Relaxed structures from a DFT study of F on O's site next to a vacancy of O in HfO2 (P21/c)

They can include metastable forms and reference structures, such as a clean host or a free molecule. Learned potentials proposed many of the starting structures, and made any amorphous part.

A periodic cell (FHf48O94, charge +3), relaxed in HSE06:
143
Lattice="-4.2463 10.3485 -5.2284 4.2463 10.3485 5.2284 11.134 -5.1742 -5.2284" pbc="T T T"
Hf 7.685 7.757 -9.029
O 6.593 6.471 -7.825
O 6.725 9.097 -7.758
O 6.625 3.89 -7.729
O 3.459 6.839 -7.064
O 8.504 1.752 -7.024
Hf 5.053 2.755 -6.772
Hf -0.003 7.994 -6.754
Hf 5.113 7.98 -6.73
Hf 7.312 0.217 -6.324
Hf 2.216 5.377 -6.326
Hf 2.227 10.567 -6.327
Hf 7.35 10.565 -6.309
Hf 7.208 5.221 -6.207
O 9.062 4.419 -6.118
O 9.033 -0.858 -6.039
O 3.923 4.263 -5.999
O 9.031 9.333 -6.008
O -1.207 9.509 -5.964
O 3.935 9.458 -6.031
O 10.907 6.553 -5.351
O 5.777 11.678 -5.353
O 10.984 -3.82 -5.321
O 5.748 1.34 -5.334
O 10.893 1.356 -5.349
O 0.654 6.507 -5.349
O 5.722 6.476 -5.311
O 0.632 11.655 -5.32
O 10.902 11.69 -5.339
O 6.233 3.841 -5.092
O 1.139 9.01 -5.11
O 6.248 9.01 -5.13
O 8.164 6.222 -4.642
O 8.105 11.231 -4.467
O 8.055 0.892 -4.431
O 2.943 6.034 -4.428
O 2.96 11.219 -4.438
F -2.166 11.239 -4.258
Hf 9.742 -0.154 -4.157
Hf 9.801 5 -4.162
Hf 9.808 15.28 -4.151
Hf 4.622 4.956 -4.1
Hf -0.341 10.082 -4.117
Hf 4.677 10.128 -4.137
Hf 9.792 10.124 -4.131
Hf 6.878 2.369 -3.666
Hf 12.013 2.381 -3.704
Hf 1.793 7.53 -3.7
Hf 12.04 7.548 -3.683
Hf 6.898 7.556 -3.701
Hf 1.806 12.714 -3.715
Hf 6.88 12.711 -3.721
Hf 12.031 12.724 -3.693
O 8.674 -1.733 -3.409
O 3.456 3.462 -3.359
O 8.581 3.536 -3.437
O 3.497 8.63 -3.412
O -1.639 8.676 -3.413
O 8.589 8.679 -3.369
O 3.485 13.823 -3.409
O 8.594 13.817 -3.424
O -1.672 13.668 -3.291
O 5.319 1.252 -2.705
O 10.446 1.263 -2.73
O 5.333 6.427 -2.712
O 10.463 6.425 -2.737
O 0.197 6.455 -2.726
O 0.166 11.613 -2.71
O 5.311 11.601 -2.735
O 10.452 11.586 -2.73
O 5.349 16.792 -2.727
O 5.827 -1.261 -2.496
O 0.672 3.93 -2.5
O 5.782 3.907 -2.485
O 10.937 3.916 -2.507
O 0.702 9.094 -2.512
O 5.809 9.084 -2.505
O 10.926 9.078 -2.504
O 0.698 14.305 -2.493
O 5.806 14.261 -2.507
O 7.686 6.809 -1.884
O 7.634 12.012 -1.855
O 7.661 1.704 -1.832
O 12.784 1.68 -1.831
O 2.536 6.861 -1.819
O 12.787 6.87 -1.825
O 2.491 12.079 -1.813
O 2.533 17.264 -1.819
O 2.481 1.692 -1.749
Hf -0.915 2.818 -1.557
Hf 4.211 2.782 -1.501
Hf 9.368 2.818 -1.535
Hf -0.906 7.991 -1.541
Hf 4.244 7.965 -1.529
Hf 9.355 7.971 -1.524
Hf -0.681 13.242 -1.473
Hf 4.236 13.15 -1.524
Hf 1.295 0.154 -1.157
Hf 1.329 5.414 -1.1
Hf 6.464 5.374 -1.086
Hf 11.596 5.382 -1.085
Hf 6.448 10.546 -1.079
Hf 1.35 10.56 -1.08
Hf 1.384 15.797 -1.068
O 8.165 4.273 -0.779
O 13.329 4.289 -0.772
O 8.15 9.431 -0.763
O 3.041 9.461 -0.805
O 3.061 14.661 -0.795
O 2.991 4.24 -0.725
O 4.865 6.464 -0.099
O 10.054 6.5 -0.109
O 4.877 11.666 -0.117
O 5.342 3.829 0.129
O 10.498 3.848 0.104
O 0.182 3.9 0.073
O 0.194 9.044 0.104
O 5.355 8.993 0.107
O 10.495 9.024 0.117
O 0.286 14.234 0.118
O 5.37 14.18 0.114
O 0.269 19.391 0.121
O 2.052 6.013 0.82
O 7.226 6.081 0.774
O 12.404 6.082 0.791
O 2.066 11.215 0.796
O 7.201 11.239 0.798
O 2.101 16.431 0.806
Hf 3.786 4.971 1.082
Hf 8.928 4.963 1.086
Hf 3.779 10.127 1.07
Hf 8.914 10.132 1.09
Hf 3.814 15.317 1.082
Hf 6.032 7.543 1.516
Hf 11.166 7.548 1.523
Hf 6.006 12.714 1.535
O 2.599 8.629 1.815
O 2.612 13.82 1.814
O 7.719 8.673 1.855
O 4.459 6.439 2.5
O 4.434 11.593 2.496
O 4.917 9.092 2.716
Hf 3.344 7.949 3.69

A periodic cell (FHf48O94, charge +2, net moment 1 μB), relaxed in HSE06:
143
Lattice="-4.2463 10.3485 -5.2284 4.2463 10.3485 5.2284 11.134 -5.1742 -5.2284" pbc="T T T"
Hf 7.695 7.7 -8.943
O 6.383 6.432 -7.902
O 6.666 3.9 -7.732
O 6.709 9.081 -7.732
O 3.427 6.86 -7.053
O 8.52 1.731 -7.039
Hf 5.089 2.781 -6.767
Hf -0.014 7.982 -6.756
Hf 5.098 7.981 -6.73
Hf 7.325 0.218 -6.323
Hf 7.278 5.315 -6.27
Hf 2.214 5.378 -6.32
Hf 2.224 10.574 -6.328
Hf 7.341 10.571 -6.301
O 9.066 4.366 -6.079
O 9.047 -0.866 -6.032
O 3.931 4.277 -6.01
O 9.026 9.391 -6.02
O -1.205 9.5 -5.972
O 3.929 9.47 -6.026
O 10.895 6.526 -5.353
O 10.996 -3.827 -5.319
O 5.761 1.347 -5.337
O 10.894 1.346 -5.344
O 0.651 6.502 -5.345
O 5.751 6.499 -5.331
O 0.628 11.658 -5.328
O 5.771 11.686 -5.342
O 10.899 11.686 -5.342
O 6.265 3.867 -5.118
O 1.14 9.003 -5.109
O 6.239 9.022 -5.117
O 8.133 6.145 -4.539
O 8.099 11.235 -4.452
O 8.07 0.892 -4.437
O 2.959 6.035 -4.43
O 2.953 11.225 -4.436
F -2.154 11.227 -4.304
Hf 9.759 -0.173 -4.151
Hf 9.806 4.982 -4.153
Hf 4.656 4.955 -4.124
Hf -0.335 10.073 -4.118
Hf 4.672 10.136 -4.132
Hf 9.798 10.127 -4.137
Hf 9.812 15.297 -4.14
Hf 6.893 2.381 -3.687
Hf 12.02 2.376 -3.702
Hf 1.798 7.52 -3.697
Hf 12.033 7.55 -3.694
Hf 6.902 7.558 -3.7
Hf 1.788 12.72 -3.705
Hf 6.893 12.719 -3.708
Hf 12.035 12.722 -3.699
O 8.648 -1.717 -3.404
O 3.476 3.459 -3.384
O 8.604 3.504 -3.425
O 3.498 8.63 -3.412
O -1.633 8.671 -3.413
O 8.602 8.666 -3.385
O -1.653 13.729 -3.379
O 3.483 13.822 -3.407
O 8.61 13.821 -3.418
O 5.327 1.258 -2.717
O 10.452 1.252 -2.725
O 0.203 6.44 -2.726
O 5.336 6.429 -2.724
O 10.466 6.428 -2.732
O 0.18 11.593 -2.724
O 5.322 11.605 -2.729
O 10.459 11.594 -2.732
O 5.338 16.788 -2.727
O 5.813 -1.257 -2.495
O 0.675 3.919 -2.491
O 5.797 3.912 -2.499
O 10.94 3.916 -2.502
O 0.705 9.083 -2.509
O 5.809 9.091 -2.498
O 10.932 9.085 -2.501
O 0.664 14.27 -2.496
O 5.805 14.263 -2.501
O 7.669 6.846 -1.851
O 2.494 1.696 -1.76
O 7.657 1.708 -1.831
O 12.777 1.695 -1.821
O 2.533 6.867 -1.817
O 12.789 6.875 -1.822
O 7.646 12.035 -1.837
O 2.504 12.066 -1.817
O 2.523 17.244 -1.817
Hf -0.902 2.81 -1.539
Hf 4.222 2.79 -1.515
Hf 9.367 2.815 -1.531
Hf -0.899 7.983 -1.532
Hf 4.245 7.969 -1.527
Hf 9.359 7.975 -1.523
Hf 4.233 13.149 -1.524
Hf -0.813 13.182 -1.506
Hf 1.301 0.159 -1.158
Hf 1.334 5.402 -1.091
Hf 6.465 5.381 -1.089
Hf 11.598 5.387 -1.085
Hf 1.342 10.563 -1.082
Hf 6.458 10.557 -1.08
Hf 1.352 15.757 -1.079
O 3.024 4.271 -0.767
O 8.173 4.283 -0.786
O 13.33 4.3 -0.785
O 3.045 9.464 -0.804
O 8.165 9.45 -0.773
O 3.05 14.648 -0.793
O 4.88 6.48 -0.109
O 10.042 6.505 -0.109
O 4.884 11.672 -0.114
O 5.355 3.831 0.118
O 0.209 3.879 0.111
O 10.501 3.851 0.111
O 0.219 9.03 0.107
O 5.36 9.002 0.111
O 10.497 9.026 0.118
O 0.248 14.206 0.111
O 5.367 14.184 0.118
O 0.269 19.388 0.116
O 2.064 6.028 0.813
O 7.221 6.068 0.782
O 12.383 6.077 0.793
O 2.07 11.222 0.793
O 7.202 11.233 0.805
O 2.089 16.413 0.799
Hf 3.787 4.958 1.082
Hf 8.926 4.961 1.087
Hf 3.782 10.127 1.068
Hf 8.918 10.135 1.092
Hf 3.802 15.311 1.085
Hf 6.028 7.536 1.517
Hf 11.157 7.549 1.525
Hf 6.014 12.719 1.535
O 2.606 8.629 1.814
O 7.721 8.662 1.846
O 2.613 13.815 1.82
O 4.455 6.428 2.497
O 4.441 11.59 2.497
O 4.921 9.089 2.717
Hf 3.343 7.957 3.695

A periodic cell (FHf48O94, charge +1), relaxed in HSE06:
143
Lattice="-4.2463 10.3485 -5.2284 4.2463 10.3485 5.2284 11.134 -5.1742 -5.2284" pbc="T T T"
Hf 7.76 7.598 -9.002
O 6.323 6.423 -7.926
O 6.663 3.891 -7.718
O 6.716 9.069 -7.732
O 3.424 6.864 -7.058
O 8.517 1.721 -7.035
F 8.588 6.865 -7.006
Hf 5.084 2.774 -6.761
Hf -0.001 7.987 -6.755
Hf 5.116 7.976 -6.752
Hf 7.335 0.213 -6.316
Hf 7.262 5.291 -6.263
Hf 2.218 5.386 -6.321
Hf 2.213 10.558 -6.31
Hf 7.353 10.554 -6.317
O 9.051 4.34 -6.055
O 9.059 -0.868 -6.032
O 3.933 4.285 -6.013
O 9.053 9.416 -6.013
O -1.199 9.477 -6.011
O 3.931 9.462 -6.027
O 10.895 -3.83 -5.343
O 5.767 1.339 -5.333
O 10.898 1.344 -5.346
O 0.65 6.508 -5.349
O 5.757 6.494 -5.336
O 0.64 11.677 -5.321
O 5.777 11.672 -5.348
O 10.903 11.667 -5.342
O 6.255 3.855 -5.109
O 1.118 9.024 -5.116
O 6.247 9.009 -5.118
O 8.11 6.097 -4.488
O 8.079 0.872 -4.424
O 2.953 6.055 -4.431
O -2.184 11.235 -4.39
O 2.967 11.229 -4.436
O 8.096 11.227 -4.445
Hf 9.79 -0.202 -4.146
Hf 4.645 4.961 -4.121
Hf 9.791 4.961 -4.141
Hf -0.461 10.138 -4.134
Hf 4.678 10.129 -4.141
Hf 9.792 10.125 -4.137
Hf 9.803 15.3 -4.136
Hf 6.895 2.361 -3.681
Hf 12.023 2.378 -3.7
Hf 6.897 7.546 -3.694
Hf 12.04 7.543 -3.711
Hf 1.771 7.557 -3.703
Hf 1.792 12.716 -3.704
Hf 6.893 12.716 -3.711
Hf 12.024 12.712 -3.696
O 8.64 -1.721 -3.413
O 3.48 3.465 -3.394
O 8.61 3.47 -3.419
O -1.648 8.639 -3.413
O 3.487 8.645 -3.408
O 8.598 8.657 -3.393
O -1.633 13.79 -3.376
O 3.492 13.816 -3.415
O 8.607 13.813 -3.41
O 10.463 6.433 -2.786
O 10.458 1.247 -2.729
O 5.324 1.25 -2.713
O 0.199 6.442 -2.731
O 5.329 6.427 -2.724
O 0.181 11.618 -2.683
O 5.325 11.602 -2.732
O 10.449 11.595 -2.726
O 5.341 16.783 -2.736
O 5.818 -1.26 -2.501
O 0.682 3.927 -2.502
O 5.799 3.911 -2.494
O 10.93 3.912 -2.496
O 0.67 9.1 -2.509
O 5.804 9.087 -2.497
O 10.93 9.092 -2.503
O 0.705 14.284 -2.488
O 5.809 14.265 -2.503
O 2.511 1.705 -1.803
O 7.649 1.703 -1.82
O 12.781 1.691 -1.827
O 2.521 6.882 -1.823
O 7.661 6.858 -1.836
O 12.777 6.875 -1.818
O 7.639 12.038 -1.831
O 2.519 12.062 -1.821
O 2.529 17.245 -1.817
Hf -0.902 2.805 -1.547
Hf 4.228 2.797 -1.514
Hf 9.363 2.8 -1.524
Hf -0.897 7.986 -1.536
Hf 4.228 7.98 -1.522
Hf 9.36 7.979 -1.533
Hf -0.756 13.208 -1.501
Hf 4.24 13.151 -1.527
Hf 1.331 0.209 -1.081
Hf 1.335 5.404 -1.097
Hf 6.46 5.386 -1.082
Hf 11.6 5.383 -1.094
Hf 1.326 10.579 -1.088
Hf 6.453 10.554 -1.081
Hf 1.369 15.771 -1.083
O 3.036 4.288 -0.782
O 8.172 4.286 -0.794
O 13.306 4.286 -0.783
O 3.044 9.461 -0.782
O 8.17 9.456 -0.786
O 3.061 14.652 -0.8
O 4.885 6.502 -0.111
O 10.034 6.5 -0.133
O 4.883 11.676 -0.113
O 0.237 3.849 0.102
O 5.358 3.842 0.125
O 10.492 3.84 0.112
O 0.216 9.048 0.111
O 5.366 9.018 0.12
O 10.494 9.019 0.114
O 0.245 14.163 0.107
O 5.374 14.189 0.113
O 0.236 19.365 0.126
O 2.073 6.053 0.795
O 7.214 6.064 0.791
O 12.35 6.054 0.795
O 2.051 11.215 0.797
O 7.209 11.234 0.793
O 2.084 16.4 0.803
Hf 3.782 4.963 1.086
Hf 8.924 4.961 1.082
Hf 3.782 10.13 1.087
Hf 8.918 10.131 1.089
Hf 3.81 15.31 1.085
Hf 11.156 7.544 1.52
Hf 6.022 7.551 1.524
Hf 6.016 12.715 1.531
O 2.599 8.642 1.828
O 7.733 8.651 1.83
O 2.624 13.811 1.805
O 4.456 6.433 2.5
O 4.445 11.604 2.501
O 4.92 9.093 2.736
Hf 3.354 7.969 3.702

A periodic cell (FHf48O94, net moment 1 μB), relaxed in HSE06:
143
Lattice="-4.2463 10.3485 -5.2284 4.2463 10.3485 5.2284 11.134 -5.1742 -5.2284" pbc="T T T"
Hf 7.77 7.56 -8.912
O 6.204 6.417 -7.956
O 6.691 3.91 -7.731
O 6.644 9.079 -7.727
O 8.529 1.702 -7.052
O 3.397 6.86 -7.063
O 8.514 6.889 -7.036
Hf 5.106 2.789 -6.761
Hf -0.01 7.98 -6.754
Hf 5.097 7.968 -6.756
Hf 7.342 0.208 -6.313
Hf 2.211 5.383 -6.319
Hf 7.333 5.383 -6.315
Hf 2.223 10.567 -6.318
Hf 7.194 10.572 -6.206
O 9.058 -0.887 -6.017
O 3.927 4.283 -6.025
O 9.06 4.301 -6.028
O 3.907 9.441 -6.012
O -1.192 9.483 -6.025
O 9.044 9.495 -6.016
O 10.898 -3.837 -5.344
O 5.78 1.325 -5.342
O 10.895 1.346 -5.343
O 0.64 6.5 -5.345
O 5.765 6.498 -5.343
O 10.893 6.515 -5.342
O 0.644 11.683 -5.344
O 10.896 11.707 -5.35
O 6.253 3.838 -5.112
O 1.116 9.015 -5.109
O 6.238 8.998 -5.103
O 8.101 0.877 -4.435
O 2.957 6.044 -4.435
O 8.076 6.041 -4.423
O -2.162 11.246 -4.427
O 2.961 11.238 -4.433
O 8.065 11.208 -4.418
Hf 9.782 10.123 -4.152
Hf 9.804 -0.227 -4.125
Hf 4.677 4.954 -4.146
Hf 9.785 4.961 -4.135
Hf -0.447 10.14 -4.14
Hf 4.662 10.143 -4.131
Hf 9.801 15.303 -4.137
Hf 12 2.418 -3.767
Hf 6.898 12.726 -3.756
Hf 6.934 2.372 -3.688
Hf 1.776 7.541 -3.702
Hf 6.891 7.538 -3.692
Hf 12.021 7.547 -3.702
Hf 1.765 12.726 -3.7
Hf 12.026 12.714 -3.694
O 8.595 -1.709 -3.412
O 8.663 3.44 -3.409
O 3.49 3.472 -3.405
O -1.642 8.644 -3.416
O 3.49 8.609 -3.407
O 8.609 8.633 -3.405
O -1.65 13.828 -3.404
O 3.464 13.832 -3.396
O 8.63 13.808 -3.419
O 5.329 11.624 -2.78
O 5.341 1.263 -2.727
O 10.528 1.255 -2.713
O 0.197 6.429 -2.728
O 5.329 6.423 -2.726
O 10.457 6.414 -2.724
O 0.201 11.614 -2.729
O 10.46 11.594 -2.733
O 5.319 16.787 -2.731
O 5.804 -1.255 -2.501
O 0.677 3.92 -2.497
O 5.818 3.913 -2.5
O 10.987 3.894 -2.498
O 0.675 9.099 -2.501
O 5.801 9.094 -2.49
O 10.931 9.079 -2.497
O 0.668 14.281 -2.5
O 5.795 14.275 -2.499
O 2.529 1.726 -1.821
O 7.683 1.679 -1.821
F 12.887 1.654 -1.833
O 2.51 6.88 -1.807
O 7.649 6.875 -1.816
O 12.783 6.862 -1.826
O 7.654 12.04 -1.828
O 2.525 12.053 -1.825
O 2.513 17.24 -1.816
Hf -0.894 2.803 -1.529
Hf 4.246 2.812 -1.526
Hf 9.432 2.755 -1.482
Hf -0.901 7.98 -1.544
Hf 4.23 7.969 -1.524
Hf 9.359 7.973 -1.523
Hf -0.922 13.182 -1.517
Hf 4.239 13.155 -1.538
Hf 1.361 0.254 -1.078
Hf 1.331 5.387 -1.082
Hf 6.478 5.374 -1.087
Hf 11.594 5.382 -1.088
Hf 1.328 10.583 -1.098
Hf 6.473 10.568 -1.1
Hf 1.338 15.736 -1.085
O 13.3 4.243 -0.792
O 3.045 4.301 -0.787
O 8.181 4.278 -0.791
O 3.034 9.461 -0.791
O 8.172 9.46 -0.788
O 3.047 14.642 -0.794
O 4.891 6.499 -0.114
O 10.024 6.505 -0.118
O 4.892 11.672 -0.135
O 5.36 3.847 0.116
O 0.24 3.853 0.12
O 10.46 3.856 0.127
O 0.239 9.022 0.105
O 5.356 9.015 0.121
O 10.491 9.018 0.114
O 0.241 14.202 0.117
O 5.361 14.186 0.116
O 0.264 19.384 0.108
O 12.34 6.046 0.784
O 2.069 6.072 0.819
O 7.208 6.061 0.791
O 2.078 11.23 0.788
O 7.209 11.232 0.793
O 2.076 16.399 0.797
Hf 3.788 4.971 1.089
Hf 8.909 4.953 1.09
Hf 3.787 10.138 1.074
Hf 8.927 10.14 1.089
Hf 3.792 15.306 1.088
Hf 6.035 7.545 1.513
Hf 11.139 7.539 1.522
Hf 6.026 12.723 1.519
O 2.61 8.629 1.849
O 7.736 8.647 1.82
O 2.603 13.815 1.82
O 4.448 6.455 2.5
O 4.457 11.61 2.489
O 4.948 9.116 2.736
Hf 3.475 8.041 3.713

A periodic cell (FHf48O94, charge -1), relaxed in HSE06:
143
Lattice="-4.2463 10.3485 -5.2284 4.2463 10.3485 5.2284 11.134 -5.1742 -5.2284" pbc="T T T"
Hf 7.751 7.589 -8.987
O 6.275 6.431 -7.963
O 6.64 3.905 -7.73
O 6.763 9.07 -7.731
F 8.681 6.8 -7.09
O 8.513 1.712 -7.032
O 3.436 6.838 -7.049
Hf 0.001 7.984 -6.756
Hf 5.102 2.806 -6.748
Hf 5.239 7.88 -6.659
Hf 7.332 0.203 -6.314
Hf 2.226 5.394 -6.316
Hf 2.247 10.538 -6.312
Hf 7.338 10.552 -6.316
Hf 7.169 5.456 -6.159
O 9.062 -0.876 -6.028
O 3.879 4.243 -6.003
O 9.055 4.32 -6.01
O 3.931 9.44 -6.005
O 9.062 9.428 -6.029
O -1.202 9.472 -6.017
O 10.899 -3.829 -5.347
O 5.761 1.312 -5.347
O 10.893 1.34 -5.339
O 0.636 6.508 -5.342
O 10.897 6.533 -5.348
O 0.643 11.669 -5.346
O 5.777 11.699 -5.342
O 10.899 11.69 -5.345
O 6.234 3.803 -5.1
O 1.11 9.017 -5.11
O 6.208 9.103 -5.09
O 8.072 0.857 -4.42
O 8.057 5.984 -4.367
O 2.947 6.054 -4.421
O -2.174 11.246 -4.418
O 2.957 11.243 -4.438
O 8.1 11.229 -4.447
Hf 9.778 4.939 -4.153
Hf 9.781 -0.228 -4.123
Hf 4.67 4.981 -4.135
Hf -0.459 10.146 -4.141
Hf 4.655 10.126 -4.132
Hf 9.8 10.129 -4.138
Hf 9.811 15.295 -4.114
Hf 6.894 7.557 -3.824
Hf 6.887 2.362 -3.697
Hf 12.02 2.368 -3.7
Hf 1.76 7.548 -3.696
Hf 12.024 7.538 -3.693
Hf 1.786 12.722 -3.718
Hf 6.894 12.715 -3.705
Hf 12.011 12.741 -3.675
O 8.673 -1.74 -3.406
O 3.496 3.411 -3.412
O 8.617 3.435 -3.405
O 8.639 8.627 -3.436
O -1.649 8.651 -3.403
O 3.446 8.662 -3.386
O -1.628 13.8 -3.386
O 3.486 13.826 -3.407
O 8.587 13.823 -3.405
O 5.327 6.462 -2.785
O 5.329 1.244 -2.729
O 10.456 1.235 -2.72
O 0.199 6.434 -2.727
O 10.467 6.416 -2.732
O 0.209 11.628 -2.731
O 5.319 11.625 -2.73
O 10.451 11.588 -2.727
O 5.335 16.787 -2.727
O 5.816 -1.264 -2.499
O 0.676 3.922 -2.499
O 5.804 3.922 -2.488
O 10.934 3.9 -2.494
O 0.664 9.107 -2.497
O 5.781 9.112 -2.5
O 10.94 9.081 -2.503
O 0.703 14.291 -2.491
O 5.8 14.271 -2.5
O 2.509 1.703 -1.806
O 7.649 1.698 -1.813
O 12.783 1.691 -1.826
O 2.521 6.88 -1.818
O 7.662 6.858 -1.829
O 12.78 6.874 -1.824
O 7.649 12.027 -1.838
O 2.514 12.066 -1.814
O 2.528 17.247 -1.822
Hf -0.898 2.804 -1.542
Hf 4.233 2.792 -1.53
Hf 9.357 2.798 -1.52
Hf -0.929 8.014 -1.509
Hf 4.244 7.979 -1.545
Hf 9.344 7.953 -1.541
Hf -0.776 13.215 -1.517
Hf 4.237 13.155 -1.526
Hf 1.331 0.212 -1.083
Hf 1.325 5.409 -1.096
Hf 6.48 5.404 -1.114
Hf 11.588 5.382 -1.082
Hf 1.338 10.56 -1.085
Hf 6.459 10.557 -1.097
Hf 1.359 15.778 -1.075
O 3.035 4.287 -0.796
O 8.173 4.284 -0.787
O 13.306 4.285 -0.788
O 3.049 9.47 -0.794
O 8.173 9.453 -0.801
O 3.05 14.658 -0.796
O 4.893 6.495 -0.138
O 10.028 6.498 -0.115
O 4.887 11.67 -0.12
O 0.24 3.845 0.105
O 5.355 3.838 0.12
O 10.495 3.853 0.118
O 0.258 9.023 0.119
O 5.361 9.007 0.115
O 10.5 9.008 0.118
O 0.266 14.21 0.109
O 5.352 14.183 0.123
O 0.244 19.377 0.119
O 12.351 6.05 0.79
O 2.08 6.052 0.79
O 7.208 6.058 0.791
O 2.079 11.226 0.797
O 7.2 11.206 0.793
O 2.081 16.42 0.804
Hf 3.79 4.96 1.07
Hf 8.93 4.97 1.089
Hf 3.794 10.13 1.085
Hf 8.928 10.123 1.079
Hf 3.796 15.313 1.089
Hf 6.026 7.546 1.517
Hf 6.029 12.713 1.524
Hf 11.2 7.545 1.554
O 2.605 8.639 1.818
O 7.735 8.643 1.823
O 2.604 13.817 1.814
O 4.457 6.434 2.487
O 4.444 11.601 2.498
O 4.924 9.092 2.73
Hf 3.349 7.978 3.699

A periodic cell (FHf48O94, charge +3), relaxed in DD-r2SCAN (22% exact exchange):
143
Lattice="-4.2408 10.328 -5.2028 4.2408 10.328 5.2028 11.0645 -5.164 -5.2028" pbc="T T T"
Hf 7.626 7.742 -8.992
O 6.531 6.463 -7.787
O 6.58 3.889 -7.696
O 6.68 9.084 -7.725
O 8.428 1.774 -6.97
O 3.409 6.85 -7.011
Hf 5.014 2.751 -6.737
Hf -0.019 7.977 -6.721
Hf 5.075 7.964 -6.699
Hf 7.26 0.217 -6.293
Hf 2.187 5.367 -6.295
Hf 2.199 10.546 -6.297
Hf 7.295 10.545 -6.279
Hf 7.163 5.215 -6.181
O 9.02 4.438 -6.11
O 8.989 -0.832 -6.029
O 3.903 4.278 -5.987
O 8.977 9.327 -5.992
O -1.205 9.51 -5.95
O 3.917 9.464 -6.022
O 10.908 -3.811 -5.291
O 5.701 1.343 -5.303
O 10.82 1.358 -5.318
O 0.631 6.501 -5.317
O 5.678 6.469 -5.284
O 10.838 6.546 -5.319
O 0.61 11.639 -5.291
O 5.728 11.66 -5.322
O 10.827 11.67 -5.309
O 6.196 3.834 -5.072
O 1.126 8.995 -5.091
O 6.21 8.993 -5.109
O 8.107 6.202 -4.605
O 7.99 0.87 -4.388
O 2.902 6.004 -4.386
O 2.92 11.179 -4.398
O 8.042 11.194 -4.43
F -2.179 11.201 -4.23
Hf 9.689 -0.149 -4.136
Hf 4.592 4.952 -4.081
Hf 9.748 4.997 -4.141
Hf -0.35 10.069 -4.099
Hf 4.646 10.115 -4.117
Hf 9.736 10.11 -4.11
Hf 9.754 15.259 -4.129
Hf 6.835 2.37 -3.65
Hf 11.945 2.381 -3.687
Hf 1.774 7.523 -3.683
Hf 6.854 7.549 -3.682
Hf 11.972 7.54 -3.666
Hf 1.787 12.696 -3.697
Hf 6.838 12.693 -3.703
Hf 11.961 12.705 -3.675
O 8.642 -1.75 -3.413
O 3.447 3.437 -3.361
O 8.544 3.517 -3.438
O -1.628 8.645 -3.413
O 3.488 8.595 -3.415
O 8.551 8.65 -3.365
O 3.475 13.778 -3.41
O 8.56 13.774 -3.424
O -1.66 13.63 -3.293
O 5.281 1.251 -2.687
O 10.382 1.262 -2.713
O 0.183 6.445 -2.708
O 5.294 6.415 -2.696
O 10.4 6.414 -2.719
O 0.154 11.589 -2.694
O 5.273 11.579 -2.716
O 10.389 11.565 -2.711
O 5.31 16.76 -2.708
O 5.8 -1.253 -2.489
O 0.671 3.929 -2.494
O 5.755 3.905 -2.477
O 10.885 3.914 -2.5
O 0.7 9.081 -2.505
O 5.782 9.072 -2.496
O 10.875 9.067 -2.496
O 5.779 14.238 -2.499
O 0.695 14.278 -2.486
O 7.631 6.818 -1.856
O 7.606 1.725 -1.805
O 12.705 1.698 -1.805
O 2.505 6.875 -1.792
O 12.706 6.882 -1.798
O 7.58 12.012 -1.828
O 2.459 12.081 -1.786
O 2.501 17.254 -1.79
O 2.452 1.714 -1.72
Hf -0.91 2.813 -1.55
Hf 4.191 2.777 -1.494
Hf 9.322 2.813 -1.527
Hf 4.222 7.95 -1.521
Hf -0.903 7.976 -1.533
Hf 9.309 7.957 -1.515
Hf 4.214 13.124 -1.516
Hf -0.679 13.213 -1.468
Hf 1.288 0.156 -1.15
Hf 1.319 5.404 -1.096
Hf 6.429 5.363 -1.079
Hf 11.537 5.371 -1.08
Hf 1.341 10.539 -1.076
Hf 6.414 10.527 -1.074
Hf 1.374 15.764 -1.064
O 8.139 4.288 -0.791
O 13.279 4.305 -0.787
O 8.124 9.435 -0.775
O 3.043 9.468 -0.821
O 3.06 14.656 -0.809
O 2.992 4.257 -0.741
O 4.837 6.459 -0.095
O 9.999 6.492 -0.103
O 4.849 11.649 -0.111
O 5.325 3.823 0.125
O 10.456 3.842 0.099
O 0.191 3.891 0.064
O 0.202 9.026 0.098
O 5.338 8.978 0.103
O 10.454 9.007 0.111
O 0.292 14.207 0.112
O 5.352 14.153 0.108
O 0.277 19.353 0.118
O 2.03 5.983 0.835
O 7.18 6.051 0.791
O 12.331 6.051 0.805
O 2.046 11.174 0.811
O 7.156 11.2 0.814
O 2.079 16.381 0.821
Hf 3.772 4.967 1.078
Hf 8.892 4.96 1.082
Hf 3.768 10.113 1.066
Hf 8.877 10.119 1.085
Hf 3.802 15.294 1.077
Hf 6.006 7.534 1.51
Hf 11.116 7.54 1.515
Hf 5.981 12.697 1.527
O 2.608 8.594 1.787
O 7.703 8.639 1.83
O 2.623 13.775 1.785
O 4.44 6.425 2.492
O 4.416 11.572 2.489
O 4.908 9.079 2.699
Hf 3.342 7.935 3.673
